Relaxed surfaces of Lu3In5O12 (Ia-3d)

Miller indices refer to the conventional cell with roughly a = 12.9 Å. A slab's termination, or an adsorbate's site, needn't be the most stable one. Unless it was free, the lattice is the bulk crystal's, which may come from another functional.

A (100) slab (40 In, 24 Lu and 96 O atoms), relaxed in r2SCAN with the first 60 atoms held:
160
Lattice="12.8894 0 0 0 12.8894 0 0 0 28.1294" pbc="T T F"
O 12.04 1.972 12.196
O 0.849 4.473 12.196
O 7.294 8.416 12.196
O 5.596 10.918 12.196
In 0 0 12.454
In 6.445 0 12.454
In 3.222 1.611 12.454
Lu 9.667 1.611 12.454
Lu 3.222 4.834 12.454
In 9.667 4.834 12.454
In 0 6.445 12.454
In 6.445 6.445 12.454
In 3.222 8.056 12.454
Lu 9.667 8.056 12.454
Lu 3.222 11.278 12.454
In 9.667 11.278 12.454
O 7.294 1.972 12.711
O 5.596 4.473 12.711
O 12.04 8.416 12.711
O 0.849 10.918 12.711
O 4.473 0.258 13.302
O 8.416 6.187 13.302
O 1.972 6.702 13.302
O 10.918 12.632 13.302
O 2.373 2.965 13.704
O 10.516 3.48 13.704
O 4.071 9.41 13.704
O 8.818 9.925 13.704
Lu 0 3.222 14.065
In 6.445 3.222 14.065
In 0 9.667 14.065
Lu 6.445 9.667 14.065
O 0.258 0.849 14.425
O 12.632 5.596 14.425
O 6.187 7.294 14.425
O 6.702 12.04 14.425
O 9.41 1.251 14.827
O 3.48 5.194 14.827
O 9.925 7.695 14.827
O 2.965 11.639 14.827
O 5.194 2.373 15.418
O 7.695 4.071 15.418
O 1.251 8.818 15.418
O 11.639 10.516 15.418
In 1.611 0 15.676
Lu 4.834 0 15.676
In 8.056 0 15.676
Lu 11.278 0 15.676
In 3.222 3.222 15.676
In 9.667 3.222 15.676
Lu 1.611 6.445 15.676
In 4.834 6.445 15.676
Lu 8.056 6.445 15.676
In 11.278 6.445 15.676
In 3.222 9.667 15.676
In 9.667 9.667 15.676
O 11.639 2.373 15.933
O 1.251 4.071 15.933
O 7.695 8.818 15.933
O 5.194 10.516 15.933
Lu 0 3.222 7.882
Lu 6.445 9.667 7.882
O 12.805 1.016 8.095
O 0.084 5.428 8.095
O 6.529 7.461 8.095
O 6.361 11.873 8.095
O 3.262 1.124 8.6
O 9.627 5.321 8.6
O 3.182 7.569 8.6
O 9.707 11.766 8.6
O 7.699 2.317 8.94
O 5.19 4.128 8.94
O 11.635 8.761 8.94
O 1.255 10.573 8.94
In 11.276 0.102 9.111
In 1.613 6.343 9.111
In 8.058 6.547 9.111
In 4.831 12.787 9.111
O 1.383 2.977 9.343
In 3.445 3.131 9.296
In 9.444 3.314 9.296
O 11.507 3.468 9.343
O 5.062 9.422 9.343
In 2.999 9.576 9.296
In 9.89 9.759 9.296
O 7.828 9.912 9.343
Lu 8.018 0.211 9.401
Lu 4.872 6.233 9.401
Lu 11.316 6.656 9.401
Lu 1.573 12.678 9.401
O 9.921 1.268 10.151
O 2.969 5.176 10.151
O 9.413 7.713 10.151
O 3.476 11.621 10.151
O 6.091 0.833 10.467
O 6.798 5.612 10.467
O 0.353 7.278 10.467
O 12.536 12.057 10.467
Lu 6.445 3.222 10.627
Lu 0 9.667 10.627
In 0 3.222 10.858
In 6.445 9.667 10.858
O 4.12 2.963 11.267
O 8.769 3.481 11.267
O 2.325 9.408 11.267
O 10.565 9.926 11.267
O 1.9 0.357 11.553
O 10.99 6.088 11.553
O 4.545 6.801 11.553
O 8.344 12.533 11.553
O 3.144 1.089 16.584
O 9.746 5.356 16.584
O 3.301 7.534 16.584
O 9.589 11.8 16.584
O 6.572 0.591 16.894
O 6.317 5.854 16.894
O 12.762 7.036 16.894
O 0.127 12.298 16.894
Lu 6.445 3.222 17.3
Lu 0 9.667 17.3
In 0 3.222 17.415
In 6.445 9.667 17.415
O 8.772 2.924 17.656
O 4.117 3.52 17.656
O 10.562 9.369 17.656
O 2.327 9.965 17.656
O 1.283 2.119 18.548
O 11.607 4.326 18.548
O 5.162 8.564 18.548
O 7.727 10.771 18.548
O 11.077 0.588 18.756
Lu 3.561 1.483 18.833
Lu 9.329 4.961 18.833
O 1.813 5.857 18.756
O 8.258 7.032 18.756
Lu 2.884 7.928 18.833
Lu 10.006 11.406 18.833
O 4.632 12.302 18.756
In 0.274 0.249 18.87
In 12.615 6.196 18.87
In 6.17 6.693 18.87
In 6.719 12.641 18.87
O 6.056 1.783 19.039
O 6.833 4.662 19.039
O 0.389 8.228 19.039
O 12.501 11.106 19.039
In 9.472 1.805 19.31
In 3.417 4.639 19.31
In 9.862 8.25 19.31
In 3.027 11.084 19.31
O 8.6 0.01 19.724
O 4.289 6.435 19.724
O 10.734 6.455 19.724
O 2.156 12.879 19.724
In 6.445 3.222 20.435
In 0 9.667 20.435
O 4.253 3.128 20.476
O 8.637 3.317 20.476
O 2.192 9.573 20.476
O 10.698 9.762 20.476

A (110) slab (40 In, 24 Lu and 96 O atoms), relaxed in r2SCAN with the first 84 atoms held:
160
Lattice="11.1626 0 0 -3.7209 10.5242 0 0 0 33.4684" pbc="T T F"
In 0 0 12.177
In 5.581 0 12.177
In -1.86 5.262 12.177
In 3.721 5.262 12.177
O 1.944 4.104 12.595
O -0.083 6.42 12.595
O 7.061 1.368 12.96
O 9.683 1.362 12.971
O 3.34 9.162 12.971
O 5.962 9.156 12.96
Lu 2.791 1.973 13.316
In 6.511 3.289 13.316
In 6.511 7.235 13.316
Lu -0.93 8.551 13.316
O 4.518 3.659 13.389
O 8.505 6.865 13.389
O 4.101 0.007 13.753
O -2.241 10.518 13.753
O -1.361 4.593 14.172
O 3.221 5.931 14.172
Lu 8.372 0 14.456
In -0.93 2.631 14.456
Lu 0.93 5.262 14.456
In 2.791 7.893 14.456
O 1.063 2.879 14.74
O 0.797 7.645 14.74
O 6.942 4.024 15.158
O 6.081 6.5 15.158
O 3.638 2.414 15.522
O -1.777 8.11 15.522
In 4.651 0.658 15.595
Lu 4.651 4.604 15.595
Lu 8.372 5.92 15.595
In -2.791 9.866 15.595
O 9.219 1.69 15.94
O 3.804 8.834 15.94
O 6.645 0.78 15.952
O 6.378 9.744 15.952
O 2.36 4.693 16.316
O -0.5 5.831 16.316
In 1.86 2.631 16.734
In 7.442 2.631 16.734
In 0 7.893 16.734
In 5.581 7.893 16.734
O 1.361 0.569 17.152
O 0.5 9.955 17.152
O 5.664 3.572 17.528
O 8.239 4.482 17.517
O 4.784 6.042 17.517
O 7.359 6.952 17.528
Lu 10.232 0.658 17.873
O 0.083 2.848 17.946
In -0.93 4.604 17.873
In 2.791 5.92 17.873
O 1.777 7.676 17.946
Lu 2.791 9.866 17.873
O 7.941 1.238 18.311
O 5.082 9.286 18.311
O 2.657 2.383 18.729
O -0.797 8.141 18.729
Lu 2.791 0 19.013
In 4.651 2.631 19.013
Lu 6.511 5.262 19.013
In -2.791 7.893 19.013
O 5.082 0.669 19.297
O -3.221 9.855 19.297
O -0.381 5.255 19.715
O 2.241 5.269 19.715
O 10.366 1.603 20.079
O 2.657 8.921 20.079
In 8.372 1.973 20.152
Lu 0.93 3.289 20.152
Lu 0.93 7.235 20.152
In 4.651 8.551 20.152
O 5.201 3.9 20.497
O 7.822 3.894 20.509
O 5.201 6.631 20.509
O 7.822 6.624 20.497
O 1.777 1.158 20.873
O 0.083 9.366 20.873
In 0 0 21.291
In 5.581 0 21.291
In -1.86 5.262 21.291
In 3.721 5.262 21.291
O 1.772 9.586 6.747
In 0.039 9.216 7.669
O -1.007 2.964 7.866
O 4.894 5.563 8.229
In 5.874 7.307 8.225
O -1.749 9.293 8.586
In 2.587 9.68 8.672
In -0.077 1.501 8.825
O 7.638 6.056 8.797
O 4.004 8.124 8.777
O 1.234 7.816 8.859
O 4.419 0.349 8.985
Lu -1.102 4.721 8.964
Lu 2.929 6.119 9.006
O 1.907 1.947 9.194
O 1.017 5.052 9.439
In 4.566 2.313 9.659
O 6.597 2.77 9.74
In -2.73 7.862 9.819
O 6.453 8.45 9.813
Lu 6.235 4.848 10.007
O 3.974 4.274 10.217
O 9.991 0.666 10.317
O -1.343 6.438 10.308
Lu 2.688 0.092 10.424
O 3.4 10.388 10.497
In 1.198 3.405 10.792
O -1.091 3.591 10.771
In 0.681 7.138 10.803
O 2.898 6.903 11.011
Lu 8.346 1.883 11.061
Lu 4.546 8.545 11.073
O -2.305 9.118 11.45
O 4.114 1.454 11.504
O 0.373 9.118 11.489
O 1.406 1.494 11.674
O 5.527 6.369 11.662
O 7.571 4.157 11.754
O 5.711 9.419 21.714
O 7.387 1.107 21.807
O -0.454 6.756 21.794
O -0.444 3.855 22.019
O 2.234 3.856 21.98
O 2.253 6.716 21.964
Lu 6.407 3.283 22.396
Lu 6.485 7.145 22.407
O 4.759 1.641 22.457
In 2.542 1.876 22.666
In -0.663 8.667 22.676
O -2.951 8.853 22.697
O 5.261 5.126 22.972
Lu 0.827 5.354 23.045
O 0.517 1.175 23.161
O 8.131 5.928 23.151
O 2.114 9.536 23.251
Lu 4.375 10.11 23.461
In -0.869 2.599 23.649
O 8.313 3.188 23.655
O 4.736 8.032 23.728
In 2.705 7.575 23.81
O -0.844 10.315 24.029
O 0.046 7.209 24.274
Lu 4.789 0.857 24.462
O 2.559 5.611 24.483
Lu -2.962 9.983 24.504
O 3.094 2.554 24.61
In -1.937 6.763 24.643
O 9.498 0.794 24.671
O 5.865 2.862 24.691
In 4.447 4.418 24.796
O 0.112 4.031 24.882
O 6.754 0.3 25.24
In 7.735 2.045 25.244
O -2.867 8.226 25.602
In 1.899 3.954 25.799
O 3.632 4.324 26.721

A (100) slab (40 In, 24 Lu and 96 O atoms), relaxed in r2SCAN with the first 64 atoms held:
160
Lattice="12.8894 0 0 0 12.8894 0 0 0 27.7688" pbc="T T F"
O 9.41 1.251 11.605
O 3.48 5.194 11.605
O 9.925 7.695 11.605
O 2.965 11.639 11.605
O 5.194 2.373 12.196
O 7.695 4.071 12.196
O 1.251 8.818 12.196
O 11.639 10.516 12.196
In 1.611 0 12.454
Lu 4.834 0 12.454
In 8.056 0 12.454
Lu 11.278 0 12.454
In 3.222 3.222 12.454
In 9.667 3.222 12.454
Lu 1.611 6.445 12.454
In 4.834 6.445 12.454
Lu 8.056 6.445 12.454
In 11.278 6.445 12.454
In 3.222 9.667 12.454
In 9.667 9.667 12.454
O 11.639 2.373 12.711
O 1.251 4.071 12.711
O 7.695 8.818 12.711
O 5.194 10.516 12.711
O 2.965 1.251 13.302
O 9.925 5.194 13.302
O 3.48 7.695 13.302
O 9.41 11.639 13.302
O 6.702 0.849 13.704
O 6.187 5.596 13.704
O 12.632 7.294 13.704
O 0.258 12.04 13.704
In 0 3.222 14.065
Lu 6.445 3.222 14.065
Lu 0 9.667 14.065
In 6.445 9.667 14.065
O 8.818 2.965 14.425
O 4.071 3.48 14.425
O 10.516 9.41 14.425
O 2.373 9.925 14.425
O 10.918 0.258 14.827
O 1.972 6.187 14.827
O 8.416 6.702 14.827
O 4.473 12.632 14.827
O 0.849 1.972 15.418
O 12.04 4.473 15.418
O 5.596 8.416 15.418
O 7.294 10.918 15.418
In 0 0 15.676
In 6.445 0 15.676
Lu 3.222 1.611 15.676
In 9.667 1.611 15.676
In 3.222 4.834 15.676
Lu 9.667 4.834 15.676
In 0 6.445 15.676
In 6.445 6.445 15.676
Lu 3.222 8.056 15.676
In 9.667 8.056 15.676
In 3.222 11.278 15.676
Lu 9.667 11.278 15.676
O 5.596 1.972 15.933
O 7.294 4.473 15.933
O 0.849 8.416 15.933
O 12.04 10.918 15.933
In 0 3.222 7.136
In 6.445 9.667 7.136
Lu 6.445 3.222 7.909
Lu 0 9.667 7.909
O 4.24 3.129 8.05
O 8.649 3.316 8.05
O 2.205 9.574 8.05
O 10.685 9.76 8.05
O 2.069 0.08 8.556
O 10.82 6.364 8.556
O 4.375 6.525 8.556
O 8.514 12.809 8.556
O 12.004 1.998 8.741
O 0.885 4.446 8.741
O 7.33 8.443 8.741
O 5.559 10.891 8.741
In 3.305 1.634 9.089
In 9.584 4.811 9.089
In 3.139 8.079 9.089
In 9.75 11.255 9.089
In 0.082 0.22 9.274
In 12.808 6.225 9.274
In 6.363 6.664 9.274
In 6.526 12.67 9.274
Lu 9.814 1.618 9.409
O 6.793 1.847 9.373
O 6.097 4.598 9.373
Lu 3.075 4.827 9.409
Lu 9.52 8.063 9.409
O 12.541 8.291 9.373
O 0.348 11.043 9.373
Lu 3.37 11.271 9.409
O 4.517 0.222 9.993
O 8.373 6.223 9.993
O 1.928 6.667 9.993
O 10.961 12.668 9.993
O 2.382 2.929 10.424
O 10.507 3.516 10.424
O 4.063 9.374 10.424
O 8.827 9.96 10.424
Lu 0 3.222 10.895
In 6.445 3.222 10.886
In 0 9.667 10.886
Lu 6.445 9.667 10.895
O 0.278 0.937 11.208
O 12.611 5.508 11.208
O 6.167 7.381 11.208
O 6.723 11.953 11.208
O 8.51 0.11 16.404
O 4.38 6.334 16.404
O 10.824 6.555 16.404
O 2.065 12.779 16.404
O 10.477 3.036 16.823
O 2.412 3.408 16.823
O 8.857 9.481 16.823
O 4.032 9.853 16.823
In 6.445 3.222 17.406
In 0 9.667 17.406
Lu 0 3.222 17.52
Lu 6.445 9.667 17.52
O 12.554 0.87 17.587
O 0.335 5.574 17.587
O 6.78 7.315 17.587
O 6.11 12.019 17.587
O 3.76 1.401 18.246
O 9.129 5.043 18.246
O 2.685 7.846 18.246
O 10.205 11.488 18.246
O 7.865 2.114 18.271
O 5.025 4.331 18.271
O 11.469 8.559 18.271
O 1.42 10.776 18.271
Lu 1.751 0.175 18.706
Lu 11.138 6.27 18.706
Lu 4.694 6.62 18.706
Lu 8.196 12.715 18.706
In 9.692 3.042 18.822
In 3.198 3.402 18.822
In 9.642 9.487 18.822
In 3.247 9.847 18.822
O 1.37 2.409 19.06
O 11.519 4.035 19.06
O 5.075 8.854 19.06
O 7.815 10.48 19.06
In 5.05 0.028 19.162
In 7.84 6.416 19.162
In 1.395 6.473 19.162
In 11.494 12.861 19.162
O 9.861 1.089 19.55
O 3.029 5.356 19.55
O 9.473 7.533 19.55
O 3.416 11.801 19.55
O 6.745 0.373 20.157
O 6.145 6.072 20.157
O 12.589 6.818 20.157
O 0.3 12.517 20.157

A (211) slab (40 In, 24 Lu and 96 O atoms), relaxed in r2SCAN with the first 62 atoms held:
160
Lattice="11.1626 0 0 0 18.2284 0 0 0 26.3756" pbc="T T F"
O 4.784 12.459 11.197
O 10.366 14.883 11.197
O 9.219 0.794 11.283
O 3.638 8.32 11.283
Lu 2.791 3.418 11.567
Lu 8.372 5.696 11.567
In 2.791 12.532 11.567
In 8.372 14.811 11.567
O 3.638 1.212 12.007
O 9.219 7.902 12.007
O 8.239 11.109 11.976
O 2.657 16.234 11.976
In 1.86 0 12.224
In 7.442 0 12.224
In 10.232 2.279 12.224
In 4.651 6.836 12.224
In 1.86 9.114 12.224
In 7.442 9.114 12.224
In 10.232 11.393 12.224
In 4.651 15.95 12.224
O 5.664 10.326 12.441
O 0.083 17.016 12.441
O 1.063 1.995 12.472
O 6.645 7.12 12.472
In 6.511 3.418 12.882
In 0.93 5.696 12.882
Lu 6.511 12.532 12.882
Lu 0.93 14.811 12.882
O 0.083 9.908 13.166
O 5.664 17.434 13.166
O 4.518 3.345 13.252
O 10.099 5.769 13.252
O 2.241 12.889 13.487
O 10.782 12.877 13.494
O 5.201 14.465 13.494
O 7.822 14.454 13.487
O 6.942 1.576 13.617
O 1.361 7.538 13.617
O 1.944 4.139 13.697
O 7.525 4.975 13.697
O 2.657 9.897 14.076
O 8.239 17.446 14.076
Lu 4.651 1.139 14.198
O 9.802 2.563 14.187
O 4.22 6.552 14.187
Lu 10.232 7.975 14.198
In 4.651 10.253 14.198
In 10.232 17.089 14.198
O 2.36 0.418 14.286
O 7.941 8.696 14.286
O 5.201 12.095 14.849
O 10.782 15.248 14.849
Lu 0.93 2.279 14.855
In 3.721 4.557 14.855
In 9.302 4.557 14.855
Lu 6.511 6.836 14.855
Lu 0.93 11.393 14.855
O 7.822 12.095 14.862
In 3.721 13.671 14.855
In 9.302 13.671 14.855
O 2.241 15.248 14.862
Lu 6.511 15.95 14.855
In 3.094 12.285 7.975
In 8.675 15.057 7.975
O 1.076 12.262 8.087
O 6.657 15.08 8.087
O 9.351 13.255 8.442
O 3.77 14.087 8.442
O 9.965 2.542 8.634
O 4.384 6.572 8.634
O 3.416 10.42 8.594
O 8.997 16.923 8.594
O 6.252 11.65 8.944
O 0.671 15.693 8.944
In 0.497 1.515 9.076
In 6.079 7.599 9.076
O 9.765 9.783 9.127
O 4.184 17.56 9.127
Lu 0.734 10.496 9.268
Lu 6.316 16.846 9.268
In 5.698 13.621 9.41
In 0.117 13.722 9.41
Lu 8.355 11.536 9.622
Lu 2.774 15.807 9.622
O 4.124 3.009 9.671
O 1.388 3.195 9.698
In 10.926 4.483 9.706
In 5.344 4.631 9.706
O 6.97 5.919 9.698
O 9.706 6.105 9.671
Lu 8.236 2.203 9.91
Lu 2.654 6.911 9.91
O 6.624 0.744 10.014
O 1.042 8.37 10.014
In 4.539 1.072 10.135
In 10.12 8.042 10.135
O 6.701 9.213 10.058
O 1.12 18.13 10.058
Lu 4.906 10.487 10.243
Lu 10.488 16.856 10.243
O 10.624 11.917 10.309
O 5.042 15.425 10.309
O 6.862 3.582 10.83
O 1.28 5.532 10.83
O 7.364 13.267 10.765
O 1.782 14.076 10.765
O 2.076 10.75 10.945
O 7.657 16.593 10.945
O 9.456 3.764 11.06
O 3.875 5.35 11.06
O 10.752 0.414 15.351
O 5.171 8.7 15.351
O 10.334 9.849 15.509
O 4.752 17.494 15.509
Lu 8.364 1.171 15.601
O 3.186 2.62 15.601
O 8.767 6.495 15.601
Lu 2.782 7.944 15.601
In 8.334 10.199 15.671
In 2.753 17.143 15.671
O 11.11 4.016 15.948
O 5.529 5.099 15.948
O 6.173 1.709 16.108
O 0.592 7.405 16.108
O 10.827 12.867 16.133
O 5.245 14.475 16.133
O 8.374 3.218 16.171
O 2.793 5.896 16.171
O 2.324 12.828 16.306
O 7.905 14.515 16.306
Lu 6.388 12.687 16.54
Lu 0.807 14.656 16.54
O 1.551 10.034 16.74
O 7.132 17.308 16.74
In 6.524 3.624 17.143
In 0.942 5.49 17.143
O 7.079 10.605 17.16
O 1.498 16.738 17.16
In 5.426 0.198 17.302
In 11.007 8.916 17.302
In 0.039 0.026 17.446
O 0.941 1.925 17.405
O 6.522 7.189 17.405
In 5.621 9.089 17.446
In 2.941 11.27 17.484
In 8.523 16.073 17.484
O 9.351 1.09 17.599
O 3.77 8.025 17.599
In 2.991 2.624 17.776
Lu 9.855 3.318 17.758
Lu 4.274 5.796 17.758
In 8.573 6.49 17.776
O 4.843 11.23 17.853
O 10.424 16.113 17.853
O 3.726 0.683 18.165
O 9.307 8.431 18.165
O 4.822 3.722 18.268
O 10.403 5.392 18.268
O 7.992 4.5 18.367
O 2.411 4.614 18.367
